Relaxed structures from a DFT study of an adatom of As on free-standing monolayer arsenene (buckled honeycomb)

They can include metastable forms and reference structures, such as a clean host or a free molecule. Learned potentials proposed many of the starting structures, and made any amorphous part.

A slab (As73, charge -1), relaxed in r2SCAN+rVV10:
73
Lattice="21.371 0 0 -10.6855 18.5078 0 0 0 17" pbc="T T F"
As -3.524 12.301 6.504
As -1.734 15.401 6.505
As 7.096 0.028 6.556
As 10.706 0.005 6.561
As 8.856 3.111 6.633
As 16.03 9.226 6.559
As 12.415 9.276 6.632
As 14.205 12.341 6.555
As -5.388 15.444 6.565
As 12.485 3.089 6.702
As 14.249 6.144 6.701
As 10.639 6.192 6.668
As 0.073 12.291 6.745
As -1.712 9.154 6.809
As 1.898 15.405 6.812
As 14.284 -0.001 6.937
As 5.239 3.1 6.933
As 17.824 6.132 6.937
As 7.056 6.188 6.854
As 8.851 9.297 6.855
As 10.616 12.413 6.934
As 3.508 0.029 6.996
As 1.795 9.183 7.026
As 5.327 9.259 7.018
As 3.626 12.354 7.028
As 12.41 15.447 6.997
As 3.498 6.126 7.138
As 7.126 12.408 7.14
As 16.085 3.049 7.174
As -0.007 5.981 7.326
As 5.499 15.516 7.328
As 1.679 2.984 7.542
As 8.937 15.554 7.544
As 17.851 0.092 7.837
As 19.527 2.997 7.837
As 8.904 0.996 7.912
As -3.593 10.295 7.944
As 14.272 10.291 7.911
As -5.313 13.336 7.856
As -1.806 13.376 7.92
As -3.526 16.433 7.857
As -0.031 16.464 7.946
As 10.651 4.112 8.002
As 12.446 7.221 8.002
As 5.458 0.958 8.147
As 12.361 1.031 8.063
As 7.155 4.083 8.145
As 8.918 7.185 8.138
As 15.969 7.282 8.063
As 10.724 10.262 8.145
As 12.581 13.294 8.148
As 14.138 4.172 8.189
As -0.045 10.311 8.221
As 1.729 13.382 8.222
As -7.004 16.378 8.177
As 21.35 0.007 8.257
As -1.865 7.241 8.37
As 5.371 7.184 8.363
As 3.55 10.283 8.388
As 7.145 10.256 8.364
As 3.479 16.496 8.371
As 1.775 7.215 8.534
As 5.321 13.355 8.536
As 15.739 1.059 8.622
As 3.643 4.099 8.55
As 17.634 4.342 8.624
As 8.953 13.296 8.553
As 2.146 0.941 8.87
As 10.94 16.172 8.872
As 0.017 4.127 9.014
As 7.118 16.424 9.016
As 18.7 1.537 9.681
As 20.625 0.428 10.496

A slab (As73, charge -1), relaxed in r2SCAN+rVV10:
73
Lattice="21.371 0 0 -10.6855 18.5078 0 0 0 17" pbc="T T F"
As -8.463 15.486 7.076
As 6.714 18.421 7.139
As 19.412 3.253 7.25
As -9.981 17.524 7.197
As 3.952 0.002 7.421
As 1.744 2.86 7.352
As 19.655 0.839 7.617
As 15.894 3.143 7.644
As -0.014 6.072 7.593
As 3.534 6.08 7.638
As 10.617 12.449 7.612
As 5.189 15.37 7.585
As 5.438 3.066 7.728
As 17.72 6.205 7.712
As 1.752 9.185 7.737
As 5.303 9.201 7.741
As 7.067 12.332 7.691
As -7.134 12.418 7.653
As -5.05 15.381 7.655
As 8.828 15.492 7.673
As 14.125 0.029 7.794
As 7.156 6.171 7.83
As -1.788 9.193 7.765
As 8.898 9.29 7.786
As 12.443 9.304 7.79
As 15.99 9.301 7.802
As -3.513 12.285 7.796
As -0.006 12.297 7.836
As 3.519 12.294 7.767
As 7.299 0.004 7.92
As 10.668 6.191 7.933
As 14.186 6.212 7.864
As -1.684 15.426 7.941
As 1.728 15.419 7.867
As 8.93 3.079 8.019
As 12.403 3.097 7.984
As 10.712 0.009 8.055
As 1.9 0.701 8.626
As -0.08 3.844 8.74
As -6.95 16.449 8.722
As 12.416 13.696 8.792
As 6.976 16.601 8.802
As 16.086 1.022 8.895
As 3.424 3.928 8.882
As 17.785 4.056 8.928
As -1.766 7.074 9.043
As 1.744 7.064 9.022
As 8.835 13.427 9.025
As 5.403 1.018 9.096
As 5.267 7.123 9.092
As -0.005 10.196 9.146
As 3.528 10.216 9.116
As 7.069 10.294 9.098
As 10.675 10.443 9.085
As 14.202 10.411 9.122
As -5.331 13.372 9.059
As 5.313 13.384 9.059
As 3.58 16.438 9.103
As 7.065 4.148 9.242
As 14.267 4.137 9.21
As 16.006 7.243 9.171
As 8.875 7.279 9.228
As 12.446 7.294 9.243
As -3.549 10.233 9.164
As -1.773 13.311 9.225
As 1.786 13.322 9.188
As -3.494 16.425 9.245
As 10.342 16.747 9.254
As 8.947 1.036 9.418
As 12.511 1.043 9.362
As 10.674 4.176 9.373
As 0.053 16.412 9.364
As 19.953 0.309 9.924

A slab (As73, charge -1), relaxed in HSE06:
73
Lattice="21.3954 0 0 -10.6977 18.5289 0 0 0 17" pbc="T T F"
As 10.716 0.011 6.55
As -3.531 12.322 6.503
As -1.739 15.426 6.502
As 7.102 0.033 6.561
As 8.864 3.12 6.632
As 16.046 9.244 6.553
As 12.428 9.294 6.634
As 14.22 12.362 6.564
As -5.395 15.467 6.575
As 12.496 3.099 6.687
As 10.649 6.205 6.666
As 14.262 6.159 6.689
As 0.072 12.311 6.733
As -1.716 9.172 6.798
As 1.897 15.428 6.796
As 14.297 0.005 6.916
As 5.245 3.107 6.941
As 17.842 6.145 6.919
As 7.065 6.199 6.857
As 8.862 9.312 6.858
As 10.63 12.434 6.943
As 3.514 0.036 7.009
As 1.798 9.199 7.018
As 5.334 9.274 7.016
As 3.631 12.373 7.017
As 12.423 15.47 7.011
As 3.504 6.136 7.137
As 7.136 12.426 7.138
As 16.102 3.058 7.152
As -0.005 5.992 7.317
As 5.506 15.538 7.316
As 1.683 2.991 7.543
As 8.948 15.577 7.545
As 17.871 0.098 7.821
As 19.547 3.001 7.827
As 8.917 1.003 7.903
As -3.597 10.31 7.933
As 14.288 10.306 7.906
As -5.319 13.356 7.858
As -1.807 13.396 7.908
As -3.528 16.458 7.856
As -0.029 16.49 7.93
As 12.377 1.038 8.041
As 10.666 4.121 7.99
As 12.462 7.232 7.991
As 15.987 7.292 8.045
As 7.165 4.093 8.143
As 8.929 7.198 8.134
As 10.736 10.278 8.145
As 5.467 0.965 8.151
As 14.156 4.18 8.166
As -0.046 10.328 8.203
As 12.596 13.313 8.154
As 1.731 13.405 8.202
As -7.013 16.402 8.184
As 21.372 0.015 8.267
As -1.869 7.253 8.349
As 3.482 16.522 8.347
As 5.376 7.198 8.358
As 3.552 10.302 8.375
As 7.152 10.274 8.359
As 3.644 4.11 8.549
As 1.775 7.229 8.521
As 5.325 13.378 8.521
As 15.756 1.067 8.595
As 17.651 4.35 8.598
As 8.96 13.319 8.55
As 2.146 0.95 8.873
As 10.947 16.198 8.875
As 0.012 4.136 9
As 7.12 16.452 8.999
As 18.707 1.546 9.658
As 20.634 0.449 10.498

A slab (As73, charge -2, net moment 1 μB), relaxed in r2SCAN+rVV10:
73
Lattice="21.371 0 0 -10.6855 18.5078 0 0 0 17" pbc="T T F"
As -1.781 9.221 6.611
As -3.588 12.345 6.572
As 0.025 12.345 6.572
As -1.782 15.457 6.648
As 1.807 9.22 6.664
As 16 9.222 6.661
As 3.637 12.34 6.695
As 14.171 12.342 6.695
As 5.336 15.398 6.687
As 12.469 15.401 6.695
As -5.39 15.474 6.687
As 1.826 15.474 6.685
As 7.112 0.006 6.796
As 10.695 0.005 6.794
As 0.003 6.097 6.785
As 3.569 6.136 6.817
As 14.239 6.136 6.811
As 17.806 6.098 6.782
As 5.36 9.25 6.787
As 12.447 9.251 6.784
As 3.502 0.018 6.923
As 14.308 0.018 6.917
As 5.333 3.065 6.889
As 8.903 3.083 6.858
As 12.474 3.065 6.884
As 7.13 6.154 6.853
As 10.677 6.155 6.851
As 8.903 9.26 6.861
As 7.176 12.393 6.915
As 10.631 12.393 6.916
As 1.75 3.027 6.982
As 16.06 3.027 6.976
As 19.59 3.042 7.011
As 7.14 18.386 7.278
As 10.67 18.386 7.281
As 8.905 15.523 7.361
As -3.559 10.294 7.949
As -1.781 13.349 7.929
As -0.005 10.294 7.95
As -5.351 13.366 7.973
As 1.789 13.366 7.972
As -1.782 7.223 8.064
As 1.767 7.223 8.105
As 16.041 7.223 8.101
As 3.525 10.274 8.074
As 14.282 10.275 8.072
As 5.311 13.435 8.128
As 12.497 13.435 8.131
As -7.179 16.373 8.118
As -3.55 16.405 8.071
As -0.014 16.406 8.069
As 3.617 16.373 8.112
As 5.36 0.989 8.228
As 8.905 0.994 8.174
As 12.449 0.989 8.222
As 3.564 4.124 8.249
As 7.125 4.105 8.23
As 10.684 4.105 8.227
As 14.244 4.124 8.242
As 5.331 7.21 8.174
As 8.904 7.198 8.216
As 12.477 7.209 8.17
As 7.099 10.284 8.204
As 10.709 10.283 8.203
As -0.011 4.149 8.293
As 17.819 4.149 8.29
As 1.832 1.03 8.434
As 15.977 1.03 8.429
As 8.903 13.305 8.426
As 19.59 0.987 8.632
As 7.172 16.502 8.867
As 10.635 16.501 8.869
As 8.903 17.564 10.428

A slab (As73, charge -2, net moment 1 μB), relaxed in r2SCAN+rVV10:
73
Lattice="21.371 0 0 -10.6855 18.5078 0 0 0 17" pbc="T T F"
As -1.783 9.223 6.578
As -3.583 12.35 6.608
As 0.024 12.353 6.575
As 19.574 3.096 6.712
As 0.024 6.098 6.7
As 17.778 6.098 6.71
As 1.813 9.228 6.652
As 15.992 9.24 6.663
As 3.631 12.346 6.682
As 5.319 15.424 6.68
As -1.79 15.46 6.671
As 1.825 15.486 6.703
As 7.106 0.02 6.831
As 10.698 0.014 6.807
As 3.566 6.15 6.808
As 14.239 6.147 6.799
As 5.355 9.251 6.793
As 12.438 9.256 6.809
As 14.19 12.366 6.771
As -5.396 15.46 6.782
As 14.327 0.017 6.931
As 1.771 3.021 6.934
As 16.052 3.01 6.936
As 5.327 3.082 6.906
As 8.901 3.093 6.876
As 12.476 3.076 6.886
As 7.127 6.161 6.871
As 10.673 6.161 6.865
As 8.895 9.262 6.88
As 7.173 12.375 6.904
As 3.504 -0.001 6.986
As 10.655 12.39 6.962
As 12.437 15.44 6.999
As 21.264 0.043 7.279
As 8.808 15.497 7.272
As 7.215 18.457 7.367
As -0.011 10.288 7.933
As -1.781 7.189 7.986
As -3.547 10.277 7.951
As -1.768 13.351 7.953
As 1.792 13.368 7.975
As -0.09 4.1 8.132
As 1.752 7.227 8.081
As 16.042 7.231 8.083
As 3.521 10.288 8.069
As 14.278 10.278 8.096
As -5.317 13.348 8.058
As 5.31 13.447 8.104
As -3.543 16.42 8.111
As -0.019 16.417 8.087
As 3.617 16.382 8.133
As 8.915 1.006 8.195
As 12.463 0.999 8.225
As 3.54 4.143 8.242
As 7.122 4.114 8.249
As 10.69 4.11 8.239
As 14.265 4.131 8.225
As 17.887 4.105 8.15
As 5.318 7.213 8.183
As 8.901 7.199 8.235
As 12.486 7.201 8.18
As 7.085 10.284 8.215
As 10.697 10.272 8.234
As 5.358 1.018 8.261
As 12.506 13.352 8.276
As -7.095 16.416 8.288
As 1.812 1.064 8.439
As 15.983 1.054 8.442
As 8.884 13.317 8.416
As 10.656 16.463 8.623
As 19.617 0.957 8.869
As 7.199 16.465 8.871
As 8.984 17.422 10.425

A slab (As73, charge -2, net moment 1 μB), relaxed in r2SCAN+rVV10:
73
Lattice="21.371 0 0 -10.6855 18.5078 0 0 0 17" pbc="T T F"
As -1.786 9.229 6.582
As -3.588 12.356 6.617
As 0.02 12.358 6.577
As -1.796 3.108 6.693
As 0.024 6.107 6.696
As 17.775 6.105 6.706
As 1.813 9.239 6.656
As 15.988 9.249 6.674
As 3.631 12.354 6.688
As 5.325 15.434 6.691
As -1.794 15.465 6.665
As 1.822 15.489 6.695
As 7.101 0.026 6.819
As 10.694 0.021 6.789
As 3.564 6.16 6.806
As 14.238 6.157 6.799
As 5.356 9.261 6.804
As 12.437 9.264 6.827
As 14.186 12.372 6.79
As -5.4 15.463 6.787
As 14.323 0.022 6.916
As 1.769 3.027 6.924
As 16.052 3.014 6.921
As 5.325 3.09 6.895
As 8.898 3.102 6.863
As 12.474 3.085 6.871
As 7.126 6.172 6.873
As 10.671 6.172 6.867
As 8.895 9.272 6.898
As 7.171 12.381 6.921
As 3.499 0.004 6.981
As 10.655 12.394 6.984
As 12.435 15.444 7.011
As 21.26 0.049 7.276
As 8.811 15.499 7.274
As 7.212 18.459 7.357
As -0.013 10.294 7.937
As -1.783 7.192 7.984
As -3.547 10.282 7.959
As -1.77 13.36 7.954
As 1.788 13.377 7.975
As -0.092 4.105 8.121
As 17.887 4.106 8.137
As 1.751 7.235 8.081
As 16.042 7.234 8.086
As 3.518 10.298 8.077
As 14.278 10.284 8.114
As -5.318 13.356 8.07
As 5.306 13.456 8.114
As -3.544 16.429 8.106
As -0.021 16.426 8.074
As 3.608 16.392 8.128
As 8.912 1.013 8.179
As 12.459 1.007 8.208
As 3.538 4.149 8.233
As 7.12 4.119 8.241
As 10.689 4.113 8.229
As 14.265 4.133 8.213
As 5.315 7.217 8.187
As 8.9 7.203 8.244
As 12.486 7.202 8.187
As 7.083 10.291 8.233
As 5.355 1.026 8.25
As 10.696 10.278 8.256
As 12.505 13.361 8.296
As -7.096 16.426 8.293
As 1.808 1.073 8.432
As 15.979 1.058 8.427
As 8.882 13.326 8.431
As 10.652 16.474 8.628
As 19.61 0.961 8.865
As 7.192 16.47 8.861
As 8.978 17.438 10.423

A slab (As73, charge -2, net moment 1 μB), relaxed in r2SCAN+rVV10:
73
Lattice="21.371 0 0 -10.6855 18.5078 0 0 0 17" pbc="T T F"
As -3.529 12.335 6.438
As -1.762 15.394 6.439
As 10.702 0.007 6.484
As 16.028 9.233 6.48
As -5.383 15.445 6.543
As 7.086 0.04 6.551
As 8.841 3.107 6.597
As 12.484 3.111 6.605
As 14.23 6.136 6.603
As 10.652 6.186 6.585
As 12.412 9.294 6.596
As 14.191 12.349 6.551
As 0.09 12.286 6.722
As 7.044 6.186 6.821
As -1.7 9.154 6.764
As 8.848 9.311 6.821
As 1.906 15.401 6.768
As -3.533 6.118 6.886
As 3.618 18.505 6.891
As 3.503 0.039 7.035
As 5.235 3.099 6.961
As 5.318 9.266 7.022
As 10.616 12.423 6.962
As 12.4 15.453 7.037
As 16.104 3.037 7.145
As 1.8 9.186 7.057
As 3.629 12.353 7.058
As 3.477 6.117 7.16
As 7.125 12.436 7.162
As 0.02 5.964 7.356
As 5.528 15.505 7.359
As 1.677 2.994 7.603
As 8.928 15.556 7.605
As -5.289 13.347 7.826
As -3.52 16.412 7.827
As 17.854 0.098 7.906
As 8.922 0.996 7.869
As 19.525 2.992 7.903
As 10.677 4.126 7.927
As 12.449 7.195 7.926
As -3.595 10.29 7.866
As 14.282 10.28 7.867
As -1.826 13.391 7.865
As -0.025 16.473 7.87
As 12.364 1.029 7.973
As 15.975 7.282 7.969
As 7.168 4.091 8.126
As 14.119 4.185 8.1
As 8.922 7.185 8.068
As 10.724 10.251 8.126
As 5.47 0.959 8.166
As -0.061 10.319 8.203
As 12.588 13.288 8.166
As 1.717 13.398 8.205
As -6.996 16.376 8.184
As 21.356 0.007 8.33
As 5.387 7.184 8.35
As -1.886 7.253 8.328
As 3.459 16.511 8.333
As 7.155 10.247 8.351
As 3.552 10.286 8.414
As 15.715 1.072 8.605
As 3.64 4.113 8.591
As 17.613 4.359 8.602
As 1.778 7.199 8.57
As 8.941 13.296 8.593
As 5.338 13.364 8.573
As 2.16 0.932 8.925
As 10.956 16.168 8.926
As 0.031 4.148 9.067
As 7.106 16.403 9.07
As 18.685 1.55 9.747
As 20.615 0.439 10.562

A slab (As73, charge +2, net moment 1 μB), relaxed in HSE06:
73
Lattice="21.3954 0 0 -10.6977 18.5289 0 0 0 17" pbc="T T F"
As 10.688 18.327 6.818
As -1.832 3.32 7.392
As 1.825 3.319 7.389
As -8.782 15.345 7.719
As 8.775 15.349 7.716
As -0.001 6.364 7.848
As -6.961 18.427 7.818
As 6.954 18.43 7.818
As 5.401 3.072 7.865
As 15.993 3.069 7.87
As -3.565 6.247 7.905
As 3.562 6.25 7.907
As 10.698 12.317 7.877
As 8.928 3.059 8.049
As 7.132 6.187 7.962
As 10.699 6.161 7.981
As 14.263 6.183 7.965
As 8.896 9.265 7.983
As 12.499 9.263 7.984
As -7.076 12.339 8.048
As 7.074 12.346 8.045
As 12.472 3.058 8.053
As -5.319 9.293 8.094
As 5.318 9.297 8.094
As -5.263 15.419 8.145
As 5.261 15.423 8.141
As -1.778 9.345 8.172
As 1.778 9.346 8.174
As -3.534 18.48 8.153
As 0.005 18.49 8.25
As 3.541 18.479 8.157
As 1.577 1.026 8.265
As 19.806 1.028 8.271
As -3.53 12.377 8.275
As 3.53 12.378 8.277
As 0.002 12.389 8.366
As -1.761 15.437 8.362
As 1.764 15.439 8.365
As 10.694 16.621 8.639
As -0.002 4.097 8.854
As 3.487 4.065 9.083
As 17.905 4.064 9.085
As 8.96 13.414 9.248
As 5.289 1.083 9.335
As 16.111 1.084 9.344
As 7.096 4.127 9.331
As 14.3 4.126 9.337
As 8.916 7.201 9.347
As 12.48 7.199 9.349
As 10.698 10.306 9.321
As 12.436 13.412 9.252
As -7.213 16.46 9.275
As 7.211 16.466 9.273
As 10.698 4.137 9.403
As -1.785 7.169 9.354
As 1.781 7.171 9.355
As 5.345 7.168 9.362
As 16.051 7.164 9.363
As 7.16 10.285 9.42
As 14.235 10.28 9.422
As 8.894 1.078 9.528
As 12.508 1.078 9.532
As -5.402 13.382 9.543
As 5.402 13.388 9.543
As -3.593 10.272 9.573
As -0.001 10.262 9.632
As 3.592 10.273 9.576
As -3.606 16.499 9.63
As 3.61 16.499 9.634
As -1.803 13.382 9.74
As 1.804 13.384 9.742
As 0 16.509 9.732
As -0.006 0.888 10.182

A slab (As73, charge +1), relaxed in HSE06:
73
Lattice="21.3954 0 0 -10.6977 18.5289 0 0 0 17" pbc="T T F"
As -6.98 18.469 6.838
As -3.452 18.511 6.904
As 5.324 3.183 7.025
As 8.962 3.144 7.092
As -5.329 15.329 7.186
As -1.734 15.355 7.224
As 0.076 18.522 7.201
As 7.121 6.271 7.284
As 10.724 6.25 7.39
As 12.538 3.126 7.46
As 1.678 3.203 7.491
As 3.512 6.244 7.479
As 8.9 9.349 7.521
As -3.555 12.269 7.514
As 1.816 15.402 7.498
As 14.266 0.01 7.636
As -0.016 0.248 7.562
As 5.327 9.323 7.56
As 12.475 9.316 7.589
As 0.008 12.279 7.573
As 14.24 12.371 7.566
As 12.485 15.414 7.56
As 14.286 6.194 7.69
As 1.73 9.213 7.695
As 16.044 9.251 7.698
As 3.548 12.328 7.653
As 7.102 12.415 7.711
As 10.681 12.432 7.66
As -1.782 9.174 7.792
As 5.308 15.456 7.821
As 8.652 15.488 7.767
As -0.08 6.047 7.932
As 16.07 3.101 7.987
As 17.822 6.142 7.959
As 5.444 1.016 8.216
As 17.794 0.057 8.281
As 2.17 0.967 8.43
As 8.896 1.038 8.395
As -3.547 16.535 8.41
As 19.494 2.908 8.462
As 7.128 4.092 8.455
As -6.976 16.617 8.506
As 10.616 4.123 8.649
As -0.07 16.506 8.639
As 3.675 4.08 8.654
As 8.889 7.197 8.746
As 10.633 16.613 8.684
As 12.351 1.039 8.777
As 5.386 7.183 8.794
As -1.798 13.438 8.794
As -5.309 13.453 8.797
As 12.406 7.228 8.917
As 1.732 13.394 8.944
As -3.582 10.325 9.046
As 3.554 10.256 9.005
As 7.125 10.283 8.966
As 10.671 10.317 8.953
As 14.234 10.344 8.987
As 12.518 13.42 9.01
As 3.422 16.49 9.022
As 14.114 4.149 9.072
As 1.836 7.148 9.065
As -0.003 10.308 9.074
As 5.277 13.342 9.101
As 8.912 13.41 9.093
As 15.967 7.258 9.157
As 15.773 1.018 9.302
As 0.176 4.005 9.344
As -1.791 7.206 9.302
As 7.001 16.37 9.373
As 17.68 4.225 9.514
As 21.161 0.206 10.005
As 18.897 1.172 10.162

A slab (As73, charge +1), relaxed in HSE06:
73
Lattice="21.3954 0 0 -10.6977 18.5289 0 0 0 17" pbc="T T F"
As 10.698 18.358 6.822
As -1.819 3.24 7.161
As 1.819 3.24 7.16
As 0 6.319 7.264
As -8.806 15.371 7.328
As 8.806 15.371 7.329
As 10.698 12.303 7.387
As 3.593 6.193 7.45
As 17.803 6.193 7.452
As 8.903 9.226 7.524
As 12.493 9.226 7.525
As -1.796 9.333 7.526
As 1.795 9.333 7.525
As -7.087 12.329 7.532
As 7.086 12.329 7.531
As 5.389 3.036 7.64
As 16.007 3.036 7.643
As 7.139 6.144 7.608
As 14.256 6.144 7.609
As -5.336 9.265 7.555
As 5.336 9.265 7.554
As 10.698 6.127 7.656
As -3.547 12.392 7.686
As 0 12.409 7.735
As 3.546 12.392 7.686
As -5.298 15.462 7.733
As 5.298 15.462 7.733
As -7.035 18.476 7.672
As 7.035 18.476 7.675
As 8.922 3.05 7.805
As 12.473 3.05 7.806
As -1.774 15.47 7.898
As 1.774 15.47 7.899
As -3.563 18.507 7.888
As 0 18.515 7.942
As 3.563 18.507 7.89
As 1.542 1.058 8.291
As 19.854 1.059 8.291
As 0 4.177 8.538
As 10.698 16.496 8.47
As 3.476 4.108 8.783
As 17.92 4.108 8.785
As -1.754 7.198 8.764
As 1.754 7.198 8.763
As 10.698 10.301 8.839
As 8.952 13.371 8.77
As 12.443 13.371 8.77
As 5.319 7.196 8.908
As 16.076 7.196 8.909
As 7.14 10.274 8.905
As 14.256 10.274 8.906
As 8.906 7.217 8.965
As 12.489 7.217 8.966
As -3.571 10.276 8.961
As 0 10.259 8.954
As 3.571 10.276 8.96
As -5.393 13.351 9.019
As 5.392 13.351 9.019
As -7.239 16.394 8.961
As 7.239 16.393 8.962
As 5.292 1.072 9.146
As 16.103 1.072 9.149
As 7.089 4.143 9.059
As 10.697 4.147 9.136
As 14.306 4.144 9.061
As -1.797 13.343 9.155
As 1.797 13.343 9.155
As -3.608 16.447 9.248
As 3.607 16.446 9.248
As 8.894 1.055 9.264
As 12.501 1.055 9.265
As 0 16.459 9.313
As 0.001 1.15 10.178

A slab (As73, net moment 1 μB), relaxed in HSE06:
73
Lattice="21.3954 0 0 -10.6977 18.5289 0 0 0 17" pbc="T T F"
As 1.755 3.252 6.811
As -7.043 18.468 6.843
As 10.536 18.458 6.816
As 5.352 3.097 6.931
As 7.132 0 6.986
As 10.686 0.006 7.03
As 14.242 0.012 7.046
As 17.769 0 6.987
As 8.915 3.093 7.019
As 19.601 3.087 7.047
As -0.032 6.205 6.997
As 3.561 6.212 6.975
As 7.124 6.19 7.012
As 1.765 9.277 7.013
As 5.336 9.275 7.02
As 8.901 9.266 7.042
As -3.587 12.348 7.044
As 7.11 12.345 7.018
As 10.679 12.344 7.021
As 14.25 12.343 7.036
As -0.024 12.352 7.027
As 3.545 12.354 7.014
As -5.359 15.432 6.993
As -1.798 15.439 7.017
As 1.762 15.445 7.019
As 5.319 15.436 7
As 8.871 15.411 6.968
As 12.469 15.428 6.957
As 12.474 3.092 7.07
As 16.037 3.093 7.082
As 10.691 6.18 7.057
As 14.254 6.175 7.091
As 17.814 6.17 7.087
As -1.809 9.26 7.059
As 12.468 9.259 7.063
As 16.032 9.257 7.08
As 1.713 1.054 7.93
As 5.312 1.037 8.297
As 19.616 0.986 8.348
As 3.544 4.112 8.274
As -7.16 16.499 8.317
As 7.112 16.467 8.342
As 10.673 16.481 8.288
As 8.893 1.032 8.38
As 12.455 1.023 8.418
As 16.034 1.015 8.414
As 0.039 4.109 8.356
As 7.101 4.114 8.35
As 10.675 4.118 8.416
As 17.834 4.105 8.445
As -1.781 7.203 8.425
As 1.769 7.206 8.354
As 5.333 7.211 8.373
As 8.894 7.206 8.404
As 12.461 7.208 8.439
As -3.58 10.305 8.43
As -0.01 10.296 8.397
As 3.548 10.3 8.382
As 7.11 10.298 8.396
As 10.679 10.301 8.41
As 14.244 10.301 8.427
As -5.371 13.394 8.395
As -1.801 13.389 8.394
As 1.765 13.385 8.381
As 5.326 13.383 8.376
As 8.892 13.384 8.372
As 12.46 13.4 8.369
As -3.59 16.478 8.362
As -0.02 16.471 8.387
As 3.549 16.465 8.384
As 14.251 4.114 8.451
As 16.036 7.204 8.456
As 1.257 1.106 10.189

A slab (As73, charge +2, net moment 1 μB), relaxed in rev-vdW-DF2:
73
Lattice="21.5585 0 0 -10.7793 18.6702 0 0 0 17" pbc="T T F"
As 10.779 18.448 6.8
As -1.852 3.36 7.372
As 1.849 3.357 7.372
As -8.842 15.459 7.726
As 8.843 15.463 7.73
As -6.988 18.557 7.823
As 6.989 18.556 7.835
As 5.446 3.088 7.905
As 16.112 3.088 7.909
As -3.587 6.296 7.945
As 3.585 6.294 7.945
As -0.001 6.417 7.899
As 10.779 12.408 7.877
As 7.183 6.224 8.005
As 10.779 6.201 8.035
As 14.375 6.224 8.006
As 8.962 9.327 8.004
As 12.597 9.327 8.004
As 8.996 3.076 8.124
As 12.564 3.076 8.125
As -5.355 9.362 8.13
As 5.354 9.362 8.129
As -7.125 12.436 8.063
As 7.125 12.437 8.063
As -1.788 9.412 8.229
As 1.786 9.412 8.229
As -5.289 15.534 8.177
As 5.287 15.534 8.18
As -3.558 18.615 8.216
As 3.56 18.615 8.22
As 1.604 1.036 8.263
As 19.955 1.04 8.261
As -3.551 12.466 8.324
As 3.55 12.465 8.324
As 0 18.627 8.335
As -0.001 12.475 8.434
As -1.771 15.549 8.435
As 1.77 15.548 8.436
As 10.782 16.755 8.676
As -0.001 4.094 8.881
As 3.499 4.079 9.129
As 18.058 4.082 9.13
As 9.034 13.514 9.286
As 12.525 13.514 9.286
As -7.268 16.586 9.314
As 7.267 16.583 9.321
As 5.313 1.084 9.403
As 16.245 1.086 9.409
As 7.138 4.156 9.416
As 14.42 4.157 9.418
As -1.798 7.214 9.435
As 1.797 7.213 9.434
As 5.383 7.216 9.43
As 16.175 7.217 9.431
As 8.978 7.258 9.415
As 12.581 7.258 9.416
As 10.78 10.388 9.359
As 10.779 4.173 9.503
As 7.219 10.362 9.47
As 14.339 10.362 9.471
As 8.952 1.084 9.635
As 12.606 1.085 9.637
As -5.45 13.481 9.603
As 5.45 13.48 9.604
As -3.625 10.344 9.651
As -0.001 10.33 9.726
As 3.624 10.343 9.65
As -3.642 16.616 9.718
As 3.64 16.616 9.721
As -1.824 13.472 9.835
As 1.822 13.472 9.835
As -0.001 16.626 9.841
As -0.002 0.948 10.2

A slab (As73, charge +1), relaxed in rev-vdW-DF2:
73
Lattice="21.5585 0 0 -10.7793 18.6702 0 0 0 17" pbc="T T F"
As 10.781 18.482 6.806
As -1.838 3.288 7.142
As 1.841 3.287 7.147
As 0.001 6.396 7.287
As -8.865 15.482 7.385
As 8.866 15.481 7.383
As 3.623 6.252 7.502
As 17.937 6.252 7.491
As 10.779 12.401 7.475
As -5.376 9.345 7.635
As 5.376 9.344 7.645
As 8.969 9.305 7.615
As 12.587 9.306 7.61
As -1.811 9.418 7.601
As 1.812 9.417 7.606
As -7.14 12.426 7.622
As 7.14 12.425 7.626
As 5.436 3.064 7.68
As 16.122 3.064 7.669
As 7.194 6.2 7.677
As 10.778 6.181 7.726
As 14.363 6.201 7.666
As -7.062 18.606 7.696
As 7.062 18.606 7.689
As -3.573 12.492 7.777
As 0 12.508 7.828
As 3.573 12.491 7.781
As -5.331 15.579 7.804
As 5.331 15.578 7.802
As 8.991 3.078 7.865
As 12.564 3.078 7.859
As -3.582 18.646 7.946
As 3.58 18.645 7.939
As -1.785 15.589 7.981
As 1.784 15.588 7.98
As -0.001 18.656 8.008
As 1.562 1.074 8.287
As 19.996 1.074 8.283
As 10.779 16.644 8.526
As -0.001 4.21 8.557
As 3.489 4.134 8.835
As 18.067 4.135 8.825
As -1.764 7.248 8.838
As 1.762 7.248 8.843
As 9.022 13.487 8.882
As 12.537 13.486 8.88
As 5.354 7.247 9.009
As 16.204 7.247 8.997
As 7.194 10.355 9.031
As 10.78 10.386 8.958
As 14.366 10.354 9.023
As -7.295 16.532 9.04
As 7.295 16.533 9.036
As 7.138 4.176 9.145
As 14.421 4.176 9.134
As 8.974 7.273 9.071
As 12.587 7.273 9.065
As -0.001 10.336 9.067
As -3.598 10.356 9.075
As 3.597 10.356 9.083
As -5.435 13.461 9.135
As 5.435 13.463 9.138
As 5.33 1.084 9.214
As 16.228 1.085 9.204
As 10.78 4.181 9.228
As 12.598 1.07 9.349
As -1.811 13.45 9.276
As 1.81 13.451 9.277
As 3.636 16.582 9.346
As 8.961 1.07 9.354
As -3.636 16.581 9.35
As 0 16.593 9.421
As -0.003 1.178 10.194
